Relaxed structures from a DFT study of these cases, among others:
- the reaction Mg* + F* + Hacac(g) → Mg(acac)* + HF(g) at a top Mg atom (originally bonded to 5 F) on MgF2(110)
- the reaction Mg(acac)* + F* → Mg vacancy + MgF(acac)(g) at a top Mg atom (originally bonded to 5 F) on MgF2(110)
- the reaction Mg* + 2 F* → Mg vacancy + MgF2(g) at a top Mg atom (originally bonded to 5 F) on MgF2(110)
- the reaction Mg* + 2 F* + Hacac(g) → Mg vacancy + MgF(acac)(g) + HF(g) at a top Mg atom (originally bonded to 5 F) on MgF2(110)
- the vacancy left by removing a top Mg atom (originally bonded to 5 F) and 2 F on MgF2(110)
- the etch reaction MgF2(s) + Hacac(g) → MgF(acac)(g) + HF(g) of bulk MgF2 (P42/mnm)
- the reaction Mg* + F* + Sn(acac)2(g) → Mg(acac)* + SnF(acac)(g) at a top Mg atom (originally bonded to 5 F) on MgF2(110)
- the reaction Mg* + 2 F* + Sn(acac)2(g) → Mg vacancy + MgF(acac)(g) + SnF(acac)(g) at a top Mg atom (originally bonded to 5 F) on MgF2(110)

They can include metastable forms and reference structures, such as a clean host or a free molecule. Learned potentials proposed many of the starting structures, and made any amorphous part.

A slab (C5F95H7Mg48O2), relaxed in r2SCAN+rVV10 with the first 40 atoms held:
157
Lattice="13.0206 0 0 6.5103 12.1487 0 0 0 30" pbc="T T F"
F 0.002 -0.001 6
F 6.512 -0.001 6
F 6.512 3.036 6
F 13.023 3.036 6
F 6.512 6.074 6
F 13.022 6.073 6
F 6.512 9.111 6
F 13.022 9.111 6
Mg 6.51 1.518 7.135
Mg 13.02 1.518 7.135
Mg 6.51 4.555 7.135
Mg 13.02 4.555 7.135
Mg 6.51 7.592 7.135
Mg 13.02 7.592 7.135
Mg 6.51 10.629 7.135
Mg 13.02 10.629 7.135
F 2.028 1.517 7.167
F 4.482 1.518 7.162
F 8.538 1.517 7.167
F 10.992 1.518 7.162
F 4.481 4.555 7.162
F 8.538 4.554 7.167
F 10.992 4.554 7.162
F 15.048 4.555 7.167
F 4.481 7.592 7.163
F 8.538 7.591 7.167
F 10.992 7.591 7.162
F 15.048 7.592 7.167
F 8.538 10.629 7.167
F 10.992 10.629 7.162
F 15.048 10.629 7.167
F 17.503 10.629 7.162
Mg 3.255 -0.001 7.346
Mg 9.765 -0.001 7.346
Mg 3.255 3.036 7.346
Mg 9.765 3.036 7.346
Mg 3.255 6.074 7.346
Mg 9.765 6.073 7.346
Mg 9.765 9.11 7.346
Mg 16.275 9.111 7.346
F 6.509 0.002 8.548
F 6.509 6.07 8.548
F 13.016 6.074 8.55
F 6.503 9.109 8.548
F 13.013 9.112 8.549
F 19.526 12.147 8.55
F 6.506 3.036 8.554
F 13.015 3.036 8.552
F 3.268 0.016 9.259
F 9.768 -0.001 9.258
F 3.272 3.036 9.275
F 9.768 3.036 9.257
F 3.268 6.057 9.259
F 9.768 6.072 9.258
F 9.775 9.106 9.254
F 16.285 9.114 9.254
Mg 0.007 -0.001 10.534
F 1.298 1.518 10.535
F 7.813 1.519 10.531
Mg 9.77 1.517 10.527
F 11.722 1.514 10.535
Mg 6.513 3.036 10.533
Mg 13.025 3.036 10.538
F 7.813 4.553 10.531
Mg 9.77 4.555 10.527
F 11.722 4.557 10.536
F 14.319 4.553 10.535
Mg 6.517 6.079 10.522
Mg 13.028 6.073 10.534
F 5.216 7.593 10.535
F 7.814 7.597 10.514
Mg 9.769 7.591 10.53
F 11.723 7.59 10.54
F 14.318 7.598 10.515
Mg 16.276 7.593 10.512
Mg 6.511 9.111 10.533
Mg 13.021 9.108 10.534
F 7.808 10.622 10.515
Mg 9.766 10.627 10.511
F 11.727 10.627 10.535
F 14.324 10.623 10.514
Mg 16.279 10.629 10.53
F 18.233 10.629 10.539
Mg 13.028 12.141 10.522
Mg 3.258 1.531 10.579
F 5.225 1.516 10.57
Mg 3.258 4.542 10.58
F 5.225 4.556 10.57
F 9.755 0.001 11.806
F 9.763 3.036 11.803
F 9.754 6.071 11.806
F 16.252 6.11 11.785
F 9.763 9.109 11.8
F 16.273 9.111 11.801
F 9.742 12.11 11.783
F 3.251 3.036 11.862
F 6.582 3.036 12.547
F 12.995 3.036 12.519
F 6.582 6.106 12.506
F 13.023 6.085 12.518
F 6.525 9.107 12.522
F 13.036 9.113 12.523
F 6.51 12.134 12.517
F 13.093 12.114 12.506
F 4.534 1.438 13.71
Mg 9.803 3.036 13.708
F 4.534 4.632 13.715
Mg 9.773 6.075 13.714
Mg 16.268 6.074 13.69
Mg 9.78 9.114 13.71
Mg 16.29 9.107 13.711
Mg 9.757 12.146 13.688
Mg 16.284 12.145 13.714
F 2.027 1.488 13.85
Mg 6.505 1.484 13.853
F 8.545 1.533 13.935
F 11.001 1.506 13.903
Mg 13.051 1.519 13.932
Mg 3.313 3.035 13.874
F 8.546 4.54 13.936
Mg 6.504 4.588 13.855
F 11.001 4.565 13.901
Mg 13.051 4.553 13.931
F 15.049 4.582 13.855
F 4.495 7.589 13.898
Mg 6.521 7.597 13.94
F 8.552 7.595 13.931
F 11.001 7.593 13.894
Mg 13.029 7.59 13.935
F 15.055 7.604 13.916
Mg 6.519 10.631 13.933
F 8.545 10.617 13.914
F 11.005 10.632 13.899
Mg 13.031 10.624 13.941
F 15.062 10.626 13.932
F 17.512 10.627 13.894
F 6.539 0.022 15.069
F 12.999 3.036 15.074
F 6.54 6.052 15.069
F 13.014 6.074 15.075
F 6.504 9.112 15.08
F 13.013 9.11 15.081
F 19.526 12.146 15.076
O 6.357 3.036 15.157
O 3.524 3.024 15.805
C 6.434 3.028 16.454
H 8.364 3.892 16.622
H 8.34 2.121 16.662
C 3.975 3.007 16.969
C 7.827 3.022 17.011
C 5.356 3.019 17.312
H 1.989 3.198 17.731
C 2.981 2.941 18.097
H 7.853 3.046 18.097
H 5.582 3.011 18.37
H 2.955 1.917 18.483
H 3.269 3.588 18.925

A slab (C5F95H7Mg48O2), relaxed in r2SCAN+rVV10 with the first 40 atoms held:
157
Lattice="13.0206 0 0 6.5103 12.1487 0 0 0 30" pbc="T T F"
F 0.002 -0.001 6
F 6.512 -0.001 6
F 6.512 3.036 6
F 13.023 3.036 6
F 6.512 6.074 6
F 13.022 6.073 6
F 6.512 9.111 6
F 13.022 9.111 6
Mg 6.51 1.518 7.135
Mg 13.02 1.518 7.135
Mg 6.51 4.555 7.135
Mg 13.02 4.555 7.135
Mg 6.51 7.592 7.135
Mg 13.02 7.592 7.135
Mg 6.51 10.629 7.135
Mg 13.02 10.629 7.135
F 2.028 1.517 7.167
F 4.482 1.518 7.162
F 8.538 1.517 7.167
F 10.992 1.518 7.162
F 4.481 4.555 7.162
F 8.538 4.554 7.167
F 10.992 4.554 7.162
F 15.048 4.555 7.167
F 4.481 7.592 7.163
F 8.538 7.591 7.167
F 10.992 7.591 7.162
F 15.048 7.592 7.167
F 8.538 10.629 7.167
F 10.992 10.629 7.162
F 15.048 10.629 7.167
F 17.503 10.629 7.162
Mg 3.255 -0.001 7.346
Mg 9.765 -0.001 7.346
Mg 3.255 3.036 7.346
Mg 9.765 3.036 7.346
Mg 3.255 6.074 7.346
Mg 9.765 6.073 7.346
Mg 9.765 9.11 7.346
Mg 16.275 9.111 7.346
F 6.514 3.036 8.54
F 13.012 3.036 8.548
F 6.512 6.078 8.547
F 13.011 6.074 8.548
F 6.503 9.111 8.549
F 13.012 9.116 8.55
F 13.008 12.144 8.549
F 19.52 12.14 8.549
F 9.772 3.036 9.258
F 3.272 3.056 9.27
F 3.276 6.057 9.272
F 9.772 6.075 9.258
F 9.772 9.115 9.259
F 16.295 9.111 9.258
F 9.78 12.144 9.257
F 16.292 12.143 9.259
Mg 0.001 0.001 10.533
F 1.291 1.504 10.502
Mg 3.252 1.52 10.525
F 5.221 1.514 10.547
F 7.82 1.499 10.487
Mg 9.77 1.516 10.528
F 11.72 1.514 10.536
Mg 6.526 3.025 10.504
Mg 13.032 3.036 10.529
F 5.24 4.554 10.549
F 7.818 4.561 10.518
Mg 9.774 4.554 10.526
F 11.723 4.555 10.536
F 14.318 4.559 10.542
Mg 6.521 6.078 10.519
Mg 13.029 6.077 10.528
F 7.817 7.601 10.514
Mg 9.772 7.595 10.524
F 11.72 7.602 10.534
F 14.315 7.602 10.507
Mg 16.277 7.587 10.533
Mg 6.518 9.117 10.522
Mg 13.028 9.11 10.534
F 7.811 10.631 10.521
Mg 9.768 10.63 10.533
F 14.322 10.632 10.521
Mg 16.277 10.63 10.53
Mg 13.023 12.144 10.531
Mg 3.266 4.555 10.636
F 5.229 7.597 10.567
F 11.725 10.625 10.559
F 18.237 10.629 10.558
F 9.759 0.003 11.815
F 3.191 2.956 11.82
F 9.746 3.037 11.81
F 9.753 6.078 11.805
F 16.246 6.148 11.829
F 9.746 9.105 11.815
F 16.257 9.122 11.801
F 9.753 12.139 11.804
F 0.028 0.001 12.529
F 6.687 2.969 12.475
F 12.977 3.008 12.507
F 6.664 6.12 12.535
F 12.964 6.108 12.505
F 6.57 9.132 12.518
F 13.064 9.11 12.528
F 13.058 12.14 12.524
F 4.618 4.521 13.24
F 15.006 4.578 13.611
Mg 3.267 0.038 13.709
Mg 9.771 3.034 13.717
Mg 9.811 6.08 13.706
Mg 9.783 9.126 13.723
Mg 16.266 9.077 13.704
Mg 16.297 12.138 13.725
Mg 3.295 3.124 13.789
Mg 6.505 4.514 13.759
Mg 3.362 5.976 13.809
F 4.527 7.607 13.841
F 4.51 1.537 13.888
Mg 6.524 1.507 13.916
F 11.006 1.517 13.911
Mg 13.05 1.534 13.938
F 10.997 4.544 13.89
Mg 13.046 4.559 13.877
Mg 6.526 7.625 13.864
F 11.008 7.612 13.903
Mg 13.065 7.581 13.938
Mg 6.524 10.646 13.934
F 8.555 10.642 13.944
F 11.006 10.648 13.894
Mg 13.035 10.628 13.939
F 15.065 10.623 13.935
F 17.517 10.604 13.898
F 2.056 1.543 13.97
F 8.556 1.513 13.974
F 8.539 4.583 13.972
F 15.096 7.544 13.984
F 8.554 7.58 13.995
F 6.431 3.079 15.013
F 6.505 0.006 15.083
F 13.011 0.007 15.083
F 13.059 3.066 15.064
O 6.234 6.025 15.131
F 13.001 6.051 15.059
F 6.524 9.1 15.074
F 13.022 9.107 15.077
O 3.692 4.537 15.463
C 6.155 5.973 16.424
C 4.251 4.351 16.586
H 8.173 6.429 16.909
H 7.097 7.82 16.853
H 4.487 2.318 17.04
H 2.799 2.875 17.13
C 5.256 5.184 17.126
C 7.17 6.778 17.173
C 3.832 3.138 17.357
H 5.44 5.085 18.187
H 7.044 6.711 18.25
H 3.964 3.263 18.43

A slab (C5F95H7Mg48O2), relaxed in r2SCAN+rVV10 with the first 40 atoms held:
157
Lattice="13.0206 0 0 6.5103 12.1487 0 0 0 30" pbc="T T F"
F 0.002 -0.001 6
F 6.512 -0.001 6
F 6.512 3.036 6
F 13.023 3.036 6
F 6.512 6.074 6
F 13.022 6.073 6
F 6.512 9.111 6
F 13.022 9.111 6
Mg 6.51 1.518 7.135
Mg 13.02 1.518 7.135
Mg 6.51 4.555 7.135
Mg 13.02 4.555 7.135
Mg 6.51 7.592 7.135
Mg 13.02 7.592 7.135
Mg 6.51 10.629 7.135
Mg 13.02 10.629 7.135
F 2.028 1.517 7.167
F 4.482 1.518 7.162
F 8.538 1.517 7.167
F 10.992 1.518 7.162
F 4.481 4.555 7.162
F 8.538 4.554 7.167
F 10.992 4.554 7.162
F 15.048 4.555 7.167
F 4.481 7.592 7.163
F 8.538 7.591 7.167
F 10.992 7.591 7.162
F 15.048 7.592 7.167
F 8.538 10.629 7.167
F 10.992 10.629 7.162
F 15.048 10.629 7.167
F 17.503 10.629 7.162
Mg 3.255 -0.001 7.346
Mg 9.765 -0.001 7.346
Mg 3.255 3.036 7.346
Mg 9.765 3.036 7.346
Mg 3.255 6.074 7.346
Mg 9.765 6.073 7.346
Mg 9.765 9.11 7.346
Mg 16.275 9.111 7.346
F 6.503 -0.001 8.549
F 6.512 3.032 8.547
F 13.01 3.035 8.548
F 6.514 6.074 8.54
F 13.012 6.074 8.548
F 6.498 9.114 8.549
F 13.009 9.118 8.549
F 19.523 12.142 8.55
F 3.274 -0.001 9.258
F 9.772 3.035 9.258
F 3.276 3.053 9.272
F 3.272 6.054 9.27
F 9.772 6.073 9.259
F 9.782 9.115 9.259
F 16.289 9.115 9.257
F 16.282 12.143 9.259
Mg 0.007 -0.001 10.534
F 1.295 1.509 10.507
Mg 3.256 1.522 10.532
F 7.816 1.509 10.515
Mg 9.771 1.514 10.523
F 11.72 1.508 10.534
Mg 6.521 3.032 10.519
Mg 13.029 3.033 10.528
F 7.818 4.549 10.519
F 5.239 4.556 10.549
Mg 9.774 4.555 10.526
F 11.723 4.555 10.536
F 14.317 4.551 10.542
Mg 6.525 6.085 10.504
Mg 13.031 6.074 10.529
F 5.221 7.596 10.547
F 7.82 7.611 10.488
Mg 9.77 7.594 10.528
F 11.72 7.596 10.537
F 14.311 7.606 10.503
Mg 16.272 7.59 10.526
Mg 6.513 9.115 10.53
Mg 13.021 9.109 10.533
F 7.811 10.627 10.521
Mg 9.767 10.628 10.53
F 14.321 10.627 10.522
Mg 16.277 10.628 10.533
Mg 13.028 12.141 10.523
F 5.229 1.513 10.568
Mg 3.265 4.555 10.636
F 11.726 10.63 10.559
F 18.235 10.634 10.559
F 9.745 0.005 11.816
F 3.225 2.961 11.828
F 9.753 3.032 11.805
F 9.745 6.073 11.81
F 16.211 6.154 11.819
F 9.758 9.107 11.815
F 16.263 9.119 11.805
F 9.746 12.136 11.8
F 0.044 0 12.528
F 6.664 2.99 12.536
F 12.963 3.002 12.504
F 6.687 6.141 12.475
F 12.977 6.102 12.507
F 6.547 9.119 12.524
F 13.049 9.109 12.529
F 13.081 12.128 12.519
F 4.618 4.589 13.238
F 15.005 4.531 13.608
Mg 3.246 0.032 13.703
Mg 9.812 3.03 13.706
Mg 9.77 6.076 13.717
Mg 9.788 9.121 13.725
Mg 16.288 9.072 13.71
Mg 16.293 12.133 13.723
F 4.526 1.503 13.841
Mg 3.362 3.134 13.807
Mg 6.505 4.596 13.759
Mg 3.294 5.985 13.789
Mg 6.526 1.486 13.866
F 11.008 1.498 13.902
Mg 13.064 1.529 13.937
F 10.997 4.567 13.89
Mg 13.046 4.551 13.877
F 4.511 7.572 13.888
Mg 6.524 7.603 13.915
F 11.006 7.593 13.913
Mg 13.051 7.576 13.939
Mg 6.525 10.631 13.938
F 8.555 10.635 13.936
Mg 13.034 10.613 13.934
F 15.066 10.616 13.945
F 17.516 10.611 13.894
F 11.008 10.655 13.898
F 8.554 1.53 13.997
F 2.075 1.566 13.985
F 8.539 4.526 13.973
F 8.557 7.597 13.974
F 15.077 7.567 13.971
F 6.432 6.031 15.013
F 0.002 0.003 15.077
F 6.523 0.011 15.076
O 6.227 3.087 15.133
F 13 3.059 15.059
F 13.062 6.044 15.064
F 6.505 9.104 15.082
F 13.011 9.104 15.084
O 3.688 4.576 15.458
C 6.146 3.141 16.426
C 4.239 4.76 16.585
H 7.091 1.295 16.851
H 8.162 2.691 16.927
C 5.246 3.931 17.126
H 15.793 6.225 17.118
H 4.459 6.793 17.051
C 7.158 2.336 17.179
C 3.805 5.967 17.356
H 5.428 4.033 18.187
H 7.022 2.394 18.256
H 3.927 5.839 18.43

A molecule (C5FH7MgO2), relaxed in r2SCAN+rVV10:
16
C5FH7MgO2
Mg -1.882 1.61 -0.814
F -3.155 2.693 -1.36
O -0.793 1.564 0.765
C 0.105 0.696 1.027
C 0.821 0.873 2.332
C 0.445 -0.377 0.19
C -0.15 -0.653 -1.05
C 0.308 -1.838 -1.844
O -1.081 0.042 -1.578
H 1.279 1.864 2.354
H 0.091 0.848 3.143
H 1.581 0.115 2.503
H 1.226 -1.044 0.527
H -0.543 -2.502 -2.012
H 0.64 -1.5 -2.827
H 1.109 -2.389 -1.357
